Relaxed structures from a DFT study of these cases:
- Si in place of one Ir atom in the top plane of the stepped Ir(211) surface
- Si in place of one Ir atom 0.7 Å below the stepped Ir(211) surface
- Si in place of one Ir atom 2.2 Å below the stepped Ir(211) surface
- Si in place of one Ir atom 4.6 Å below the stepped Ir(211) surface

They can include metastable forms, forms that only their symmetry keeps from distorting, and reference structures, such as a clean host or a free molecule. Many lattices were held, and may come from another functional. Learned potentials proposed many of the starting structures, and made any amorphous part.

A slab (55 Ir and 1 Si atoms), relaxed in rev-vdW-DF2 with the first 16 atoms held:
56
Lattice="8.6346 0 0 -1.7269 8.4602 0 0 0 23.7" pbc="T T F"
Ir 4.317 1.762 5.5
Ir 6.044 3.878 5.5
Ir -0.864 5.993 5.5
Ir 0.864 8.108 5.5
Ir 6.908 1.41 6.288
Ir 0 3.525 6.288
Ir 1.727 5.64 6.288
Ir 3.454 7.755 6.288
Ir 0.864 1.058 7.076
Ir 2.59 3.173 7.076
Ir 4.317 5.288 7.076
Ir 6.044 7.403 7.076
Ir 3.454 0.705 7.865
Ir 5.181 2.82 7.865
Ir 6.908 4.935 7.865
Ir 0 7.05 7.865
Ir 6.06 0.334 8.624
Ir 7.791 2.45 8.625
Ir 0.884 4.566 8.625
Ir 2.612 6.686 8.624
Ir 1.738 2.106 9.432
Ir 3.47 4.219 9.432
Ir 5.191 6.337 9.436
Ir -1.714 8.446 9.432
Ir 4.328 1.755 10.203
Ir 6.05 3.87 10.202
Ir -0.856 5.987 10.202
Ir 0.872 8.098 10.203
Ir 6.925 1.412 10.956
Ir 0.002 3.523 10.998
Ir 1.728 5.623 10.956
Ir 3.46 7.75 10.979
Ir 0.866 1.055 11.79
Ir 2.593 3.17 11.79
Ir 4.32 5.288 11.794
Ir 6.044 7.399 11.794
Ir 3.454 0.703 12.545
Ir 5.177 2.82 12.54
Ir 6.908 4.934 12.542
Ir -0.003 7.052 12.54
Ir 6.07 0.322 13.328
Ir 7.783 2.435 13.326
Ir 0.898 4.577 13.326
Ir 2.625 6.677 13.328
Ir 1.745 2.099 14.213
Ir 3.471 4.219 14.185
Ir 5.195 6.333 14.212
Ir -1.714 8.444 14.186
Ir 4.306 1.763 14.854
Ir 6.035 3.863 14.861
Ir -0.852 6.003 14.861
Ir 0.86 8.117 14.854
Si 3.392 7.806 15.463
Ir 6.874 1.475 15.58
Ir -0.06 3.574 15.569
Ir 1.656 5.659 15.581

A slab (55 Ir and 1 Si atoms), relaxed in rev-vdW-DF2 with the first 16 atoms held:
56
Lattice="8.6346 0 0 -1.7269 8.4602 0 0 0 23.7" pbc="T T F"
Ir 4.317 1.762 5.5
Ir 6.044 3.878 5.5
Ir -0.864 5.993 5.5
Ir 0.864 8.108 5.5
Ir 6.908 1.41 6.288
Ir 0 3.525 6.288
Ir 1.727 5.64 6.288
Ir 3.454 7.755 6.288
Ir 0.864 1.058 7.076
Ir 2.59 3.173 7.076
Ir 4.317 5.288 7.076
Ir 6.044 7.403 7.076
Ir 3.454 0.705 7.865
Ir 5.181 2.82 7.865
Ir 6.908 4.935 7.865
Ir 0 7.05 7.865
Ir 6.06 0.339 8.624
Ir 7.794 2.45 8.619
Ir 0.887 4.563 8.627
Ir 2.612 6.678 8.619
Ir 1.743 2.102 9.435
Ir 3.469 4.217 9.435
Ir 5.188 6.339 9.431
Ir -1.719 8.454 9.431
Ir 4.324 1.757 10.211
Ir 6.061 3.88 10.184
Ir -0.864 5.993 10.208
Ir 0.864 8.091 10.185
Ir 6.914 1.409 10.974
Ir 0.005 3.525 10.982
Ir 1.728 5.635 10.982
Ir 3.456 7.749 10.974
Ir 0.87 1.055 11.793
Ir 2.598 3.166 11.8
Ir 4.321 5.282 11.793
Ir 6.051 7.397 11.784
Ir 6.897 4.938 12.533
Ir -0.005 7.059 12.533
Ir 3.465 0.709 12.571
Ir 5.179 2.808 12.571
Ir 6.078 0.325 13.292
Ir 7.796 2.448 13.333
Ir 0.89 4.56 13.338
Ir 2.615 6.677 13.333
Ir 1.748 2.095 14.204
Ir 3.478 4.214 14.203
Ir 5.189 6.348 14.188
Ir 6.907 8.452 14.188
Si 4.254 1.814 14.782
Ir 6.086 3.932 14.865
Ir -0.868 5.996 14.873
Ir 0.819 8.055 14.865
Ir 6.682 1.506 15.542
Ir 3.314 7.957 15.542
Ir -0.053 3.576 15.585
Ir 1.666 5.681 15.585

A slab (55 Ir and 1 Si atoms), relaxed in rev-vdW-DF2 with the first 16 atoms held:
56
Lattice="8.6346 0 0 -1.7269 8.4602 0 0 0 23.7" pbc="T T F"
Ir 4.317 1.762 5.5
Ir 6.044 3.878 5.5
Ir -0.864 5.993 5.5
Ir 0.864 8.108 5.5
Ir 6.908 1.41 6.288
Ir 0 3.525 6.288
Ir 1.727 5.64 6.288
Ir 3.454 7.755 6.288
Ir 0.864 1.058 7.076
Ir 2.59 3.173 7.076
Ir 4.317 5.288 7.076
Ir 6.044 7.403 7.076
Ir 3.454 0.705 7.865
Ir 5.181 2.82 7.865
Ir 6.908 4.935 7.865
Ir 0 7.05 7.865
Ir 6.067 0.334 8.626
Ir 7.79 2.448 8.618
Ir 0.882 4.567 8.621
Ir 2.613 6.683 8.618
Ir 1.74 2.1 9.432
Ir 3.471 4.221 9.432
Ir 5.195 6.343 9.441
Ir -1.722 8.446 9.441
Ir 4.335 1.748 10.204
Ir 6.055 3.872 10.202
Ir -0.856 5.986 10.198
Ir 0.871 8.099 10.202
Ir 6.923 1.411 11.001
Ir 0.019 3.523 10.966
Ir 1.733 5.622 10.966
Ir 3.457 7.74 11.001
Ir 0.863 1.047 11.787
Ir 2.603 3.162 11.788
Ir 4.327 5.29 11.787
Ir 6.014 7.428 11.87
Ir 3.471 0.704 12.541
Ir 5.186 2.804 12.541
Ir 6.907 4.939 12.527
Ir -0.004 7.05 12.527
Si 6.033 0.362 13.291
Ir 7.819 2.47 13.305
Ir 0.896 4.556 13.32
Ir 2.598 6.65 13.305
Ir 1.745 2.095 14.208
Ir 3.478 4.217 14.207
Ir 5.205 6.299 14.211
Ir -1.676 8.446 14.211
Ir 4.306 1.771 14.845
Ir -0.852 5.983 14.846
Ir 6.051 3.857 14.853
Ir 0.885 8.106 14.853
Ir 6.846 1.395 15.442
Ir 3.456 7.819 15.443
Ir -0.052 3.554 15.557
Ir 1.687 5.686 15.557

A slab (55 Ir and 1 Si atoms), relaxed in rev-vdW-DF2 with the first 16 atoms held:
56
Lattice="8.6346 0 0 -1.7269 8.4602 0 0 0 23.7" pbc="T T F"
Ir 4.317 1.762 5.5
Ir 6.044 3.878 5.5
Ir -0.864 5.993 5.5
Ir 0.864 8.108 5.5
Ir 6.908 1.41 6.288
Ir 0 3.525 6.288
Ir 1.727 5.64 6.288
Ir 3.454 7.755 6.288
Ir 0.864 1.058 7.076
Ir 2.59 3.173 7.076
Ir 4.317 5.288 7.076
Ir 6.044 7.403 7.076
Ir 3.454 0.705 7.865
Ir 5.181 2.82 7.865
Ir 6.908 4.935 7.865
Ir 0 7.05 7.865
Ir 6.062 0.335 8.613
Ir 7.792 2.453 8.613
Ir 0.894 4.574 8.657
Ir 2.605 6.669 8.657
Ir 1.735 2.11 9.43
Ir 3.456 4.229 9.438
Ir 5.188 6.338 9.43
Ir -1.717 8.452 9.436
Ir 4.322 1.759 10.198
Ir 6.049 3.874 10.198
Ir -0.84 5.982 10.208
Ir 0.878 8.087 10.208
Ir 6.913 1.406 10.978
Ir -0.006 3.505 10.975
Si 1.722 5.644 10.965
Ir 3.472 7.765 10.976
Ir 0.866 1.054 11.794
Ir 2.588 3.185 11.778
Ir 4.305 5.287 11.778
Ir 6.048 7.401 11.794
Ir 3.444 0.706 12.537
Ir 5.17 2.829 12.53
Ir 6.906 4.944 12.537
Ir -0.004 7.053 12.532
Ir 6.067 0.335 13.323
Ir 7.792 2.449 13.323
Ir 0.89 4.587 13.281
Ir 2.591 6.671 13.281
Ir 1.74 2.108 14.19
Ir 3.454 4.23 14.184
Ir 5.19 6.333 14.19
Ir -1.719 8.453 14.2
Ir 4.318 1.765 14.848
Ir 6.042 3.876 14.848
Ir -0.861 5.996 14.862
Ir 0.861 8.104 14.862
Ir 6.851 1.456 15.574
Ir -0.065 3.567 15.554
Ir 1.666 5.689 15.558
Ir 3.4 7.81 15.554
